Relaxed structures from a DFT study of these cases:
- the reaction MoCl5 → MoCl4* + Cl* at a full inhibitor layer of CF3COOH (bound by CF3COOH → C2OF3* + O* + ½ H2; 3.4 per nm²) on bare W(110)
- the reaction [O]* + MoCl5 → Cl* + [O]MoCl4* at a full inhibitor layer of CF3COOH (bound by CF3COOH → C2OF3* + O* + ½ H2; 3.4 per nm²) on bare W(110)
- MoCl5 adsorbed on a full inhibitor layer of CF3COOH (bound by CF3COOH → C2OF3* + O* + ½ H2; 3.4 per nm²), less one molecule per cell, on bare W(110)
- the reaction MoCl5 → MoCl4* + Cl* at a full inhibitor layer of CF3COOH (bound by CF3COOH → C2OF3* + O* + ½ H2; 3.4 per nm²), less one molecule per cell, on bare W(110)

They can include metastable forms and reference structures, such as a clean host or a free molecule. Learned potentials proposed many of the starting structures, and made any amorphous part.

A slab (C10Cl5F15MoO10W84, net moment 2 μB), relaxed in r2SCAN+rVV10 with the first 42 atoms held:
125
Lattice="12.9382 0 0 -5.9863 11.47 0 0 0 27.5" pbc="T T F"
W 3.862 0.273 6
W 11.586 0.819 6
W 6.373 1.365 6
W 1.159 1.912 6
W 8.883 2.458 6
W 3.669 3.004 6
W -1.545 3.55 6
W 6.179 4.096 6
W 0.965 4.643 6
W 8.69 5.189 6
W 3.476 5.735 6
W -1.738 6.281 6
W 5.986 6.827 6
W 0.772 7.374 6
W 8.497 7.92 6
W 3.283 8.466 6
W -1.931 9.012 6
W 5.793 9.558 6
W 0.579 10.104 6
W -4.635 10.651 6
W 3.09 11.197 6
W 0 0 8.235
W 7.724 0.546 8.235
W 2.51 1.092 8.235
W 10.235 1.639 8.235
W 5.021 2.185 8.235
W -0.193 2.731 8.235
W 7.531 3.277 8.235
W 2.317 3.823 8.235
W 10.042 4.37 8.235
W 4.828 4.916 8.235
W -0.386 5.462 8.235
W 7.338 6.008 8.235
W 2.124 6.554 8.235
W -3.09 7.101 8.235
W 4.635 7.647 8.235
W -0.579 8.193 8.235
W 7.145 8.739 8.235
W 1.931 9.285 8.235
W -3.283 9.832 8.235
W 4.441 10.378 8.235
W -0.772 10.924 8.235
W 11.588 0.812 10.449
W 3.694 2.989 10.41
W 8.513 7.928 10.445
W -1.917 9.012 10.442
W 3.87 0.276 10.461
W 6.38 1.382 10.508
W 1.162 1.897 10.493
W 8.898 2.457 10.469
W -1.529 3.559 10.492
W 6.15 4.119 10.493
W 0.961 4.622 10.464
W 8.672 5.193 10.501
W 3.462 5.733 10.469
W -1.741 6.28 10.474
W 5.976 6.845 10.472
W 0.773 7.36 10.469
W 3.296 8.477 10.489
W 5.806 9.581 10.529
W 0.591 10.127 10.496
W -4.634 10.628 10.511
W 3.074 11.208 10.489
W 2.554 1.06 12.611
W 2.413 3.756 12.611
W 2.068 6.471 12.62
W -3.074 7.1 12.624
W -0.59 8.186 12.596
W 10.296 1.764 12.693
W 5.022 2.173 12.722
W -0.228 2.721 12.678
W 7.534 3.259 12.69
W 10.001 4.346 12.69
W 4.823 4.876 12.668
W -0.374 5.486 12.744
W 7.339 6.138 12.724
W 4.581 7.71 12.682
W 7.153 8.65 12.741
W 1.884 9.228 12.728
W -3.246 9.851 12.671
W 4.38 10.481 12.705
W -0.749 10.902 12.683
W 12.845 0.134 12.766
W 7.825 0.605 12.782
O 8.994 5.744 13.833
O 2.899 7.824 13.844
O 6.033 0.795 13.888
O 0.224 9.539 13.859
O 2.727 10.61 13.913
C -4.474 11.175 14.142
C 9.003 2.968 14.246
C 6.052 3.636 14.21
O 0.057 4.14 14.248
C 1.378 4.726 14.18
O 6.193 5.068 14.185
C 5.625 9.154 14.177
O -4.566 9.719 14.185
O 9.045 1.549 14.299
O 5.709 10.588 14.262
Cl -1.398 6.975 14.588
C 1.806 0.164 15.548
F 5.143 7.3 15.527
F 2.036 1.493 15.564
C 5.726 3.17 15.632
C 9.354 3.534 15.628
F 10.525 4.234 15.581
C 1.796 5.143 15.575
F 3.115 5.407 15.616
C 5.308 8.645 15.564
F 4.556 2.479 15.655
F 1.162 6.252 16.013
F 6.661 2.342 16.112
F 8.424 4.383 16.077
F 4.196 9.184 16.072
F -3.087 11.031 16.055
F 6.304 8.902 16.419
F -5.194 11.387 16.382
F 9.517 2.575 16.532
F 1.546 4.172 16.459
F 5.598 4.192 16.472
Cl -3.826 7.812 16.884
Cl -0.464 9.293 17.108
Mo -1.945 7.935 18.092
Cl -1.117 5.875 18.317
Cl -2.445 8.738 20.112

A slab (C10Cl5F15MoO10W84, net moment 1.6 μB), relaxed in r2SCAN+rVV10 with the first 42 atoms held:
125
Lattice="12.9382 0 0 -5.9863 11.47 0 0 0 27.5" pbc="T T F"
W 3.862 0.273 6
W 11.586 0.819 6
W 6.373 1.365 6
W 1.159 1.912 6
W 8.883 2.458 6
W 3.669 3.004 6
W -1.545 3.55 6
W 6.179 4.096 6
W 0.965 4.643 6
W 8.69 5.189 6
W 3.476 5.735 6
W -1.738 6.281 6
W 5.986 6.827 6
W 0.772 7.374 6
W 8.497 7.92 6
W 3.283 8.466 6
W -1.931 9.012 6
W 5.793 9.558 6
W 0.579 10.104 6
W -4.635 10.651 6
W 3.09 11.197 6
W 0 0 8.235
W 7.724 0.546 8.235
W 2.51 1.092 8.235
W 10.235 1.639 8.235
W 5.021 2.185 8.235
W -0.193 2.731 8.235
W 7.531 3.277 8.235
W 2.317 3.823 8.235
W 10.042 4.37 8.235
W 4.828 4.916 8.235
W -0.386 5.462 8.235
W 7.338 6.008 8.235
W 2.124 6.554 8.235
W -3.09 7.101 8.235
W 4.635 7.647 8.235
W -0.579 8.193 8.235
W 7.145 8.739 8.235
W 1.931 9.285 8.235
W -3.283 9.832 8.235
W 4.441 10.378 8.235
W -0.772 10.924 8.235
W 11.571 0.815 10.427
W 3.69 2.989 10.405
W 3.866 0.267 10.495
W 6.379 1.384 10.493
W 1.159 1.895 10.483
W 8.889 2.448 10.468
W -1.535 3.558 10.483
W 6.153 4.118 10.488
W 0.958 4.621 10.456
W 8.676 5.187 10.496
W 3.46 5.733 10.458
W -1.733 6.292 10.481
W 5.988 6.845 10.462
W 0.773 7.356 10.495
W 8.524 7.938 10.454
W 3.302 8.469 10.49
W -1.908 9.011 10.466
W 5.808 9.576 10.516
W 0.589 10.116 10.499
W -4.637 10.634 10.514
W 3.069 11.199 10.481
W 2.493 1.066 12.629
W -0.253 2.715 12.647
W 2.389 3.763 12.607
W 4.812 4.895 12.649
W 2.103 6.442 12.627
W -3.055 7.086 12.628
W -0.783 10.986 12.641
W 12.803 0.122 12.695
W 10.256 1.745 12.672
W 4.974 2.227 12.718
W 7.516 3.251 12.684
W 9.988 4.329 12.671
W -0.364 5.472 12.747
W 7.34 6.13 12.707
W 4.604 7.709 12.667
W -0.529 8.17 12.68
W 7.202 8.667 12.718
W 1.895 9.235 12.724
W 4.376 10.465 12.694
W 7.793 0.529 12.796
W -3.192 9.805 12.766
O 6.062 0.896 13.841
O 8.991 5.733 13.819
O 2.949 7.785 13.825
O 2.756 10.588 13.941
C 5.646 9.104 14.145
C -4.573 11.199 14.112
C 8.985 2.955 14.232
C 6.051 3.73 14.195
O 0.001 4.071 14.234
C 1.322 4.633 14.201
O 6.16 5.159 14.183
O -4.648 9.753 14.189
O 5.724 10.544 14.213
O 9.008 1.531 14.281
O 0.58 8.88 14.299
Cl -1.466 6.869 14.589
Cl -1.766 10.328 14.9
C 1.447 0.319 15.511
F 2.365 1.317 15.557
F 4.592 2.444 15.554
C 5.662 3.281 15.601
C 9.35 3.507 15.619
F 10.565 4.125 15.589
C 1.689 4.965 15.625
F 5.076 7.337 15.597
C 5.511 8.615 15.572
F 2.86 5.609 15.694
F 0.268 0.884 15.844
F 8.478 4.423 16.051
F 6.644 2.603 16.202
F 0.745 5.722 16.224
F 6.695 8.636 16.21
Mo 0.305 9.205 16.161
F 4.67 9.371 16.274
F 1.796 3.847 16.356
F 5.328 4.305 16.379
F 9.431 2.542 16.529
F -4.244 10.905 16.457
Cl 0.831 11.273 16.784
Cl 2.09 8.255 17.125
Cl -1.27 8.388 17.541

A slab (C10Cl5F15MoO10W84, net moment 2 μB), relaxed in r2SCAN+rVV10 with the first 42 atoms held:
125
Lattice="12.9382 0 0 -5.9863 11.47 0 0 0 27.5" pbc="T T F"
W 3.862 0.273 6
W 11.586 0.819 6
W 6.373 1.365 6
W 1.159 1.912 6
W 8.883 2.458 6
W 3.669 3.004 6
W -1.545 3.55 6
W 6.179 4.096 6
W 0.965 4.643 6
W 8.69 5.189 6
W 3.476 5.735 6
W -1.738 6.281 6
W 5.986 6.827 6
W 0.772 7.374 6
W 8.497 7.92 6
W 3.283 8.466 6
W -1.931 9.012 6
W 5.793 9.558 6
W 0.579 10.104 6
W -4.635 10.651 6
W 3.09 11.197 6
W 0 0 8.235
W 7.724 0.546 8.235
W 2.51 1.092 8.235
W 10.235 1.639 8.235
W 5.021 2.185 8.235
W -0.193 2.731 8.235
W 7.531 3.277 8.235
W 2.317 3.823 8.235
W 10.042 4.37 8.235
W 4.828 4.916 8.235
W -0.386 5.462 8.235
W 7.338 6.008 8.235
W 2.124 6.554 8.235
W -3.09 7.101 8.235
W 4.635 7.647 8.235
W -0.579 8.193 8.235
W 7.145 8.739 8.235
W 1.931 9.285 8.235
W -3.283 9.832 8.235
W 4.441 10.378 8.235
W -0.772 10.924 8.235
W 11.583 0.813 10.437
W 3.693 2.988 10.414
W 8.516 7.929 10.445
W -1.918 9.016 10.445
W 3.87 0.277 10.466
W 6.379 1.381 10.508
W 1.161 1.897 10.492
W 8.898 2.456 10.467
W -1.529 3.562 10.488
W 6.151 4.118 10.494
W 0.962 4.624 10.468
W 8.673 5.193 10.5
W 3.462 5.731 10.473
W -1.739 6.284 10.474
W 5.978 6.844 10.471
W 0.775 7.358 10.472
W 3.298 8.472 10.488
W 5.805 9.578 10.525
W 0.59 10.127 10.496
W -4.63 10.632 10.512
W 3.073 11.205 10.487
W 2.554 1.048 12.63
W 2.414 3.748 12.621
W 2.071 6.465 12.632
W -3.071 7.107 12.626
W -0.589 8.188 12.594
W 12.816 0.125 12.721
W 10.292 1.762 12.681
W 5.021 2.177 12.727
W -0.231 2.727 12.663
W 7.534 3.259 12.691
W 10.001 4.35 12.685
W 4.822 4.873 12.669
W 7.342 6.135 12.72
W 4.588 7.714 12.688
W 7.169 8.651 12.727
W 1.892 9.225 12.722
W -3.241 9.846 12.694
W 4.371 10.476 12.703
W -0.752 10.907 12.691
W 7.824 0.607 12.777
W -0.377 5.492 12.751
O 8.998 5.748 13.833
O 2.901 7.829 13.846
O 0.243 9.533 13.846
O 6.043 0.804 13.888
O 2.724 10.611 13.916
C -4.539 11.251 14.132
C 9.018 2.974 14.24
C 6.063 3.651 14.213
O 0.041 4.124 14.236
C 1.364 4.713 14.186
O 6.194 5.083 14.186
C 5.645 9.131 14.162
O -4.585 9.783 14.178
O 5.716 10.566 14.245
O 9.043 1.554 14.29
Cl -1.411 7.004 14.605
C 1.374 0.362 15.539
F 5.125 7.286 15.514
C 5.739 3.187 15.635
C 9.372 3.529 15.627
F 10.543 4.228 15.585
C 1.754 5.031 15.61
C 5.436 8.605 15.561
F 0.244 1.098 15.697
F 4.577 2.491 15.66
F 2.973 5.591 15.674
F 2.393 1.212 15.773
F 6.679 2.362 16.118
F 8.445 4.377 16.085
Cl -1.679 10.356 16.074
F 0.887 5.87 16.211
F 4.454 9.241 16.204
F 1.782 3.912 16.349
F 6.545 8.719 16.305
F 9.534 2.562 16.522
F 5.608 4.21 16.474
F -4.617 10.904 16.49
Cl 1.576 8.959 16.827
Mo -0.459 9.321 17.647
Cl -1.462 7.404 18.201
Cl -0.352 10.682 19.409

A slab (C10Cl5F15MoO10W84, net moment 2 μB), relaxed in r2SCAN+rVV10 with the first 42 atoms held:
125
Lattice="12.9382 0 0 -5.9863 11.47 0 0 0 27.5" pbc="T T F"
W 3.862 0.273 6
W 11.586 0.819 6
W 6.373 1.365 6
W 1.159 1.912 6
W 8.883 2.458 6
W 3.669 3.004 6
W -1.545 3.55 6
W 6.179 4.096 6
W 0.965 4.643 6
W 8.69 5.189 6
W 3.476 5.735 6
W -1.738 6.281 6
W 5.986 6.827 6
W 0.772 7.374 6
W 8.497 7.92 6
W 3.283 8.466 6
W -1.931 9.012 6
W 5.793 9.558 6
W 0.579 10.104 6
W -4.635 10.651 6
W 3.09 11.197 6
W 0 0 8.235
W 7.724 0.546 8.235
W 2.51 1.092 8.235
W 10.235 1.639 8.235
W 5.021 2.185 8.235
W -0.193 2.731 8.235
W 7.531 3.277 8.235
W 2.317 3.823 8.235
W 10.042 4.37 8.235
W 4.828 4.916 8.235
W -0.386 5.462 8.235
W 7.338 6.008 8.235
W 2.124 6.554 8.235
W -3.09 7.101 8.235
W 4.635 7.647 8.235
W -0.579 8.193 8.235
W 7.145 8.739 8.235
W 1.931 9.285 8.235
W -3.283 9.832 8.235
W 4.441 10.378 8.235
W -0.772 10.924 8.235
W 11.583 0.813 10.437
W 3.693 2.988 10.413
W 8.515 7.929 10.444
W -1.918 9.016 10.445
W 3.87 0.277 10.465
W 6.379 1.381 10.508
W 1.16 1.897 10.491
W 8.897 2.456 10.467
W -1.529 3.562 10.489
W 6.151 4.119 10.495
W 0.962 4.623 10.468
W 8.673 5.193 10.5
W 3.462 5.731 10.474
W -1.739 6.284 10.474
W 5.978 6.844 10.472
W 0.775 7.358 10.472
W 3.298 8.472 10.488
W 5.805 9.578 10.525
W 0.59 10.126 10.496
W -4.63 10.632 10.512
W 3.072 11.206 10.487
W 2.555 1.049 12.63
W 2.413 3.748 12.62
W 2.07 6.465 12.632
W -3.071 7.107 12.626
W -0.59 8.188 12.595
W 12.816 0.125 12.72
W 10.292 1.762 12.682
W 5.021 2.177 12.727
W -0.231 2.727 12.663
W 7.535 3.259 12.691
W 10 4.35 12.686
W 4.822 4.873 12.669
W 7.342 6.136 12.72
W 4.588 7.714 12.688
W 7.169 8.652 12.727
W 1.892 9.226 12.723
W -3.242 9.846 12.693
W 4.371 10.476 12.703
W -0.751 10.907 12.691
W 7.824 0.607 12.777
W -0.377 5.493 12.751
O 8.999 5.749 13.833
O 2.901 7.828 13.846
O 0.241 9.534 13.846
O 6.042 0.803 13.888
O 2.724 10.611 13.915
C -4.539 11.251 14.131
C 9.017 2.975 14.241
C 6.061 3.647 14.214
O 0.039 4.124 14.236
C 1.363 4.711 14.186
O 6.198 5.079 14.184
C 5.646 9.13 14.162
O -4.584 9.782 14.178
O 5.716 10.566 14.245
O 9.043 1.554 14.29
Cl -1.413 7.005 14.606
C 1.376 0.362 15.538
F 5.127 7.286 15.515
C 5.739 3.186 15.637
C 9.371 3.53 15.628
F 10.542 4.228 15.587
C 1.753 5.027 15.611
C 5.438 8.604 15.561
F 0.249 1.1 15.696
F 4.576 2.491 15.664
F 2.97 5.591 15.675
F 2.399 1.208 15.774
F 6.68 2.361 16.12
F 8.444 4.379 16.084
Cl -1.67 10.366 16.103
F 0.883 5.862 16.213
F 4.458 9.241 16.205
F 1.785 3.907 16.346
F 6.548 8.719 16.303
F 9.532 2.563 16.524
F 5.608 4.211 16.474
F -4.618 10.903 16.488
Cl 1.58 8.937 16.817
Mo -0.448 9.297 17.652
Cl -1.458 7.378 18.189
Cl -0.31 10.628 19.435

A slab (C10Cl5F15MoO10W84, net moment 2.3 μB), relaxed in r2SCAN+rVV10 with the first 42 atoms held:
125
Lattice="12.9382 0 0 -5.9863 11.47 0 0 0 27.5" pbc="T T F"
W 3.862 0.273 6
W 11.586 0.819 6
W 6.373 1.365 6
W 1.159 1.912 6
W 8.883 2.458 6
W 3.669 3.004 6
W -1.545 3.55 6
W 6.179 4.096 6
W 0.965 4.643 6
W 8.69 5.189 6
W 3.476 5.735 6
W -1.738 6.281 6
W 5.986 6.827 6
W 0.772 7.374 6
W 8.497 7.92 6
W 3.283 8.466 6
W -1.931 9.012 6
W 5.793 9.558 6
W 0.579 10.104 6
W -4.635 10.651 6
W 3.09 11.197 6
W 0 0 8.235
W 7.724 0.546 8.235
W 2.51 1.092 8.235
W 10.235 1.639 8.235
W 5.021 2.185 8.235
W -0.193 2.731 8.235
W 7.531 3.277 8.235
W 2.317 3.823 8.235
W 10.042 4.37 8.235
W 4.828 4.916 8.235
W -0.386 5.462 8.235
W 7.338 6.008 8.235
W 2.124 6.554 8.235
W -3.09 7.101 8.235
W 4.635 7.647 8.235
W -0.579 8.193 8.235
W 7.145 8.739 8.235
W 1.931 9.285 8.235
W -3.283 9.832 8.235
W 4.441 10.378 8.235
W -0.772 10.924 8.235
W 11.574 0.82 10.428
W 3.7 2.981 10.412
W -1.742 6.278 10.448
W 0.786 7.355 10.444
W 3.858 0.255 10.492
W 6.363 1.369 10.514
W 1.162 1.897 10.489
W 8.884 2.462 10.481
W -1.525 3.556 10.466
W 6.158 4.126 10.482
W 0.968 4.616 10.46
W 8.676 5.192 10.502
W 3.482 5.737 10.469
W 6.007 6.859 10.507
W 8.511 7.947 10.499
W 3.316 8.472 10.468
W -1.924 9.013 10.452
W 5.803 9.576 10.51
W 0.587 10.119 10.479
W 3.055 11.211 10.46
W -4.646 10.624 10.55
W 2.519 1.082 12.649
W 2.423 3.75 12.611
W 2.094 6.458 12.596
W -3.052 7.146 12.641
W -0.549 8.162 12.556
W 4.359 10.469 12.637
W 12.806 0.119 12.652
W 10.284 1.768 12.655
W 5.048 2.117 12.727
W -0.233 2.747 12.688
W 7.499 3.277 12.705
W 10.015 4.349 12.655
W 4.847 4.88 12.654
W -0.369 5.48 12.681
W 4.609 7.695 12.699
W 1.917 9.209 12.675
W -0.755 10.867 12.742
W 7.805 0.595 12.768
W 7.319 6.169 12.781
W -3.202 9.77 12.836
W 7.164 8.707 12.922
O 9.118 5.701 13.788
O 2.895 7.819 13.812
O 0.331 9.455 13.831
O 6.07 0.774 13.908
O 2.718 10.606 13.855
O 6.627 4.657 14.079
C 1.34 0.092 14.193
C 8.958 2.892 14.227
C 5.699 3.587 14.207
O 0.057 4.216 14.214
C 1.397 4.757 14.159
C 5.484 9.314 14.216
O 5.621 10.734 14.213
O 9.072 1.483 14.272
O -4.633 10.06 14.326
Cl -1.315 7.029 14.595
Cl 7.447 7.31 15.15
Cl -1.913 10.385 15.115
F 0.456 1.98 15.275
C 1.019 0.758 15.521
F 10.57 4.075 15.542
C 9.36 3.45 15.603
C 1.799 5.161 15.565
F 3.093 5.519 15.6
Mo -3.414 8.485 15.623
C 4.978 8.933 15.613
C 5.495 3.269 15.679
F 4.732 7.605 15.683
F 4.342 2.598 15.831
F 3.851 9.568 15.933
F 1.085 6.203 16.039
F 8.481 4.345 16.056
F 6.477 2.496 16.166
F 0.126 0.104 16.256
F 2.094 1.005 16.281
F 1.632 4.151 16.422
F 5.447 4.379 16.419
F 9.472 2.482 16.505
F 5.868 9.231 16.562
Cl -2.786 6.868 17.142
Cl -4.183 9.65 17.404

A slab (C10Cl5F15MoO10W84, net moment 1.8 μB), relaxed in r2SCAN+rVV10 with the first 42 atoms held:
125
Lattice="12.9382 0 0 -5.9863 11.47 0 0 0 27.5" pbc="T T F"
W 3.862 0.273 6
W 11.586 0.819 6
W 6.373 1.365 6
W 1.159 1.912 6
W 8.883 2.458 6
W 3.669 3.004 6
W -1.545 3.55 6
W 6.179 4.096 6
W 0.965 4.643 6
W 8.69 5.189 6
W 3.476 5.735 6
W -1.738 6.281 6
W 5.986 6.827 6
W 0.772 7.374 6
W 8.497 7.92 6
W 3.283 8.466 6
W -1.931 9.012 6
W 5.793 9.558 6
W 0.579 10.104 6
W -4.635 10.651 6
W 3.09 11.197 6
W 0 0 8.235
W 7.724 0.546 8.235
W 2.51 1.092 8.235
W 10.235 1.639 8.235
W 5.021 2.185 8.235
W -0.193 2.731 8.235
W 7.531 3.277 8.235
W 2.317 3.823 8.235
W 10.042 4.37 8.235
W 4.828 4.916 8.235
W -0.386 5.462 8.235
W 7.338 6.008 8.235
W 2.124 6.554 8.235
W -3.09 7.101 8.235
W 4.635 7.647 8.235
W -0.579 8.193 8.235
W 7.145 8.739 8.235
W 1.931 9.285 8.235
W -3.283 9.832 8.235
W 4.441 10.378 8.235
W -0.772 10.924 8.235
W 11.566 0.813 10.431
W 3.682 3.006 10.433
W -1.754 6.294 10.444
W 8.519 7.941 10.445
W 3.864 0.272 10.499
W 6.377 1.388 10.5
W 1.158 1.898 10.493
W 8.889 2.451 10.479
W -1.54 3.554 10.47
W 6.153 4.117 10.486
W 0.964 4.622 10.462
W 8.678 5.186 10.496
W 3.46 5.734 10.461
W 5.99 6.846 10.461
W 0.768 7.354 10.501
W 3.301 8.466 10.486
W -1.909 9.012 10.468
W 5.803 9.574 10.512
W 0.586 10.116 10.499
W -4.642 10.634 10.508
W 3.07 11.198 10.485
W 2.513 1.015 12.61
W -0.239 2.708 12.633
W 2.154 6.391 12.64
W -3.06 7.082 12.61
W -0.788 10.979 12.645
W 12.787 0.115 12.698
W 10.25 1.728 12.672
W 4.988 2.222 12.724
W 7.525 3.267 12.691
W 2.386 3.769 12.663
W 10.044 4.317 12.699
W 4.826 4.895 12.651
W -0.429 5.51 12.699
W 7.348 6.122 12.698
W 4.61 7.708 12.672
W -0.521 8.175 12.681
W 7.209 8.673 12.699
W 1.908 9.229 12.71
W 4.374 10.457 12.705
W 7.781 0.528 12.798
W -3.199 9.788 12.763
O 8.996 5.709 13.8
O 2.949 7.778 13.817
O 6.058 0.876 13.852
O 2.745 10.588 13.942
C -4.578 11.224 14.105
C 8.992 2.945 14.237
O 1.027 3.436 14.156
C 6.041 3.741 14.201
C 1.014 4.884 14.155
O 6.187 5.166 14.187
C 5.67 9.06 14.15
O -4.664 9.778 14.182
O 5.72 10.502 14.227
O 8.995 1.523 14.282
O 0.599 8.924 14.277
Cl -1.488 6.867 14.567
Cl -1.804 10.263 14.891
C 1.428 0.347 15.504
F 4.612 2.411 15.543
F 2.338 1.353 15.553
C 5.611 3.328 15.605
C 9.376 3.488 15.623
F 10.618 4.06 15.589
C 1.253 5.244 15.599
F 4.945 7.365 15.642
C 5.698 8.483 15.56
F 0.243 0.902 15.829
F 1.311 6.58 15.757
F 6.951 8.104 15.904
F 8.545 4.442 16.049
F 2.401 4.732 16.064
Mo 0.442 9.333 16.158
F 6.607 2.766 16.294
F 5.156 4.362 16.307
F 0.266 4.789 16.383
F 9.42 2.526 16.536
F 5.287 9.351 16.476
F -4.263 10.937 16.454
Cl 0.497 11.455 16.84
Cl 2.44 8.867 17.065
Cl -0.926 8.236 17.557

A slab (C10ClF15O9W84), relaxed in r2SCAN+rVV10 with the first 42 atoms held:
119
Lattice="12.9382 0 0 -5.9863 11.47 0 0 0 27.5" pbc="T T F"
W 3.862 0.273 6
W 11.586 0.819 6
W 6.373 1.365 6
W 1.159 1.912 6
W 8.883 2.458 6
W 3.669 3.004 6
W -1.545 3.55 6
W 6.179 4.096 6
W 0.965 4.643 6
W 8.69 5.189 6
W 3.476 5.735 6
W -1.738 6.281 6
W 5.986 6.827 6
W 0.772 7.374 6
W 8.497 7.92 6
W 3.283 8.466 6
W -1.931 9.012 6
W 5.793 9.558 6
W 0.579 10.104 6
W -4.635 10.651 6
W 3.09 11.197 6
W 0 0 8.235
W 7.724 0.546 8.235
W 2.51 1.092 8.235
W 10.235 1.639 8.235
W 5.021 2.185 8.235
W -0.193 2.731 8.235
W 7.531 3.277 8.235
W 2.317 3.823 8.235
W 10.042 4.37 8.235
W 4.828 4.916 8.235
W -0.386 5.462 8.235
W 7.338 6.008 8.235
W 2.124 6.554 8.235
W -3.09 7.101 8.235
W 4.635 7.647 8.235
W -0.579 8.193 8.235
W 7.145 8.739 8.235
W 1.931 9.285 8.235
W -3.283 9.832 8.235
W 4.441 10.378 8.235
W -0.772 10.924 8.235
W 11.582 0.812 10.446
W 3.683 3.007 10.446
W 8.509 7.927 10.441
W -1.919 9.008 10.43
W 3.865 0.28 10.472
W 6.38 1.391 10.495
W 1.162 1.902 10.505
W 8.894 2.453 10.481
W -1.537 3.554 10.485
W 6.151 4.118 10.49
W 0.965 4.622 10.475
W 8.677 5.19 10.502
W 3.462 5.736 10.474
W -1.759 6.284 10.452
W 5.978 6.843 10.472
W 0.765 7.35 10.47
W 3.288 8.477 10.499
W 5.805 9.576 10.525
W 0.592 10.125 10.458
W -4.636 10.631 10.511
W 3.075 11.209 10.487
W 2.546 1.021 12.613
W 2.13 6.424 12.64
W -3.078 7.088 12.606
W -0.555 8.258 12.589
W -0.754 10.894 12.597
W 10.266 1.735 12.691
W 5.008 2.185 12.724
W -0.226 2.702 12.661
W 7.54 3.248 12.677
W 2.388 3.779 12.679
W 10.047 4.328 12.725
W 4.835 4.875 12.674
W -0.443 5.532 12.701
W 7.356 6.118 12.717
W 4.608 7.684 12.691
W 7.168 8.647 12.732
W 1.888 9.196 12.679
W -3.232 9.833 12.667
W 4.405 10.474 12.701
W 12.84 0.122 12.768
W 7.78 0.524 12.788
O 9.009 5.72 13.827
O 2.908 7.843 13.821
O 5.999 0.729 13.866
O 2.718 10.547 13.898
C -4.474 11.116 14.132
C 8.996 2.923 14.242
O 1.013 3.566 14.167
C 6.05 3.591 14.202
C 1.054 5.021 14.16
O 6.226 5.024 14.181
C 5.641 9.125 14.175
O -4.549 9.666 14.196
O 9.002 1.503 14.293
O 5.718 10.558 14.272
Cl -1.422 7.065 14.558
C 1.833 0.135 15.519
F 2.175 1.446 15.453
F 5.107 7.258 15.49
F 4.585 2.407 15.641
C 5.735 3.129 15.624
C 9.374 3.482 15.62
F 10.545 4.191 15.552
C 1.311 5.404 15.604
C 5.363 8.592 15.56
F 1.352 6.734 15.77
F 2.477 4.897 16.047
F 6.686 2.324 16.116
F 8.456 4.33 16.092
F 4.317 9.18 16.141
F -3.121 10.946 16.067
F 0.798 0.03 16.356
F 0.343 4.926 16.404
F 6.42 8.748 16.368
F 9.562 2.522 16.516
F 5.572 4.152 16.458

A slab (C8Cl5F12MoO8W84, net moment 1.4 μB), relaxed in r2SCAN+rVV10 with the first 42 atoms held:
118
Lattice="12.9382 0 0 -5.9863 11.47 0 0 0 25" pbc="T T F"
W 3.862 0.273 6
W 11.586 0.819 6
W 6.373 1.365 6
W 1.159 1.912 6
W 8.883 2.458 6
W 3.669 3.004 6
W -1.545 3.55 6
W 6.179 4.096 6
W 0.965 4.643 6
W 8.69 5.189 6
W 3.476 5.735 6
W -1.738 6.281 6
W 5.986 6.827 6
W 0.772 7.374 6
W 8.497 7.92 6
W 3.283 8.466 6
W -1.931 9.012 6
W 5.793 9.558 6
W 0.579 10.104 6
W -4.635 10.651 6
W 3.09 11.197 6
W 0 0 8.235
W 7.724 0.546 8.235
W 2.51 1.092 8.235
W 10.235 1.639 8.235
W 5.021 2.185 8.235
W -0.193 2.731 8.235
W 7.531 3.277 8.235
W 2.317 3.823 8.235
W 10.042 4.37 8.235
W 4.828 4.916 8.235
W -0.386 5.462 8.235
W 7.338 6.008 8.235
W 2.124 6.554 8.235
W -3.09 7.101 8.235
W 4.635 7.647 8.235
W -0.579 8.193 8.235
W 7.145 8.739 8.235
W 1.931 9.285 8.235
W -3.283 9.832 8.235
W 4.441 10.378 8.235
W -0.772 10.924 8.235
W -1.773 6.286 10.415
W -1.911 9.026 10.44
W 3.869 0.282 10.458
W 11.593 0.805 10.465
W 6.384 1.377 10.478
W 1.162 1.907 10.498
W 8.899 2.463 10.493
W 3.682 3.012 10.464
W -1.537 3.544 10.457
W 6.163 4.126 10.485
W 0.966 4.638 10.474
W 8.67 5.171 10.494
W 3.456 5.739 10.479
W 5.98 6.827 10.471
W 0.764 7.367 10.467
W 8.484 7.93 10.481
W 3.278 8.472 10.481
W 5.803 9.575 10.51
W 0.584 10.126 10.478
W -4.629 10.64 10.508
W 3.09 11.202 10.512
W 2.592 1.034 12.626
W 5.009 2.16 12.637
W -0.434 5.527 12.61
W -3.054 7.119 12.566
W -0.622 8.141 12.608
W 7.817 0.565 12.734
W 10.298 1.757 12.665
W -0.213 2.724 12.657
W 7.487 3.231 12.718
W 2.362 3.799 12.703
W 10.052 4.363 12.703
W 4.812 4.899 12.691
W 7.304 6.099 12.738
W 2.114 6.431 12.684
W 4.575 7.694 12.668
W 7.162 8.713 12.681
W 1.91 9.181 12.709
W -3.226 9.815 12.669
W 4.449 10.415 12.748
W -0.695 10.925 12.656
W -0.059 0.143 12.787
O 9.11 5.779 13.805
O 0.192 9.506 13.834
O 2.695 10.604 13.847
O 2.937 7.831 13.937
O 6.317 4.737 14.127
O -4.689 9.917 14.116
O 9.034 1.479 14.235
C 5.905 3.365 14.204
O 0.961 3.586 14.183
C 0.91 5.048 14.174
C -4.342 11.305 14.16
C 8.976 2.908 14.258
Cl 7.042 7.471 14.846
Cl 5.511 11.106 14.84
Mo 4.619 8.366 15.449
C 2.021 0.189 15.581
F 2.465 1.462 15.597
C 0.833 5.47 15.626
C 5.677 2.987 15.662
C 9.389 3.258 15.695
F 5.918 1.674 15.828
F 1.057 6.782 15.771
F 10.726 3.096 15.853
F 4.403 3.208 16.03
F 9.089 4.504 16.046
Cl 4.248 6.218 16.049
F -2.972 10.868 16.022
F -0.409 5.226 16.102
F 1.015 0.093 16.449
F 1.68 4.791 16.404
F 6.456 3.674 16.492
Cl 2.862 9.37 16.482
F 8.802 2.426 16.561
Cl 5.956 8.917 17.244
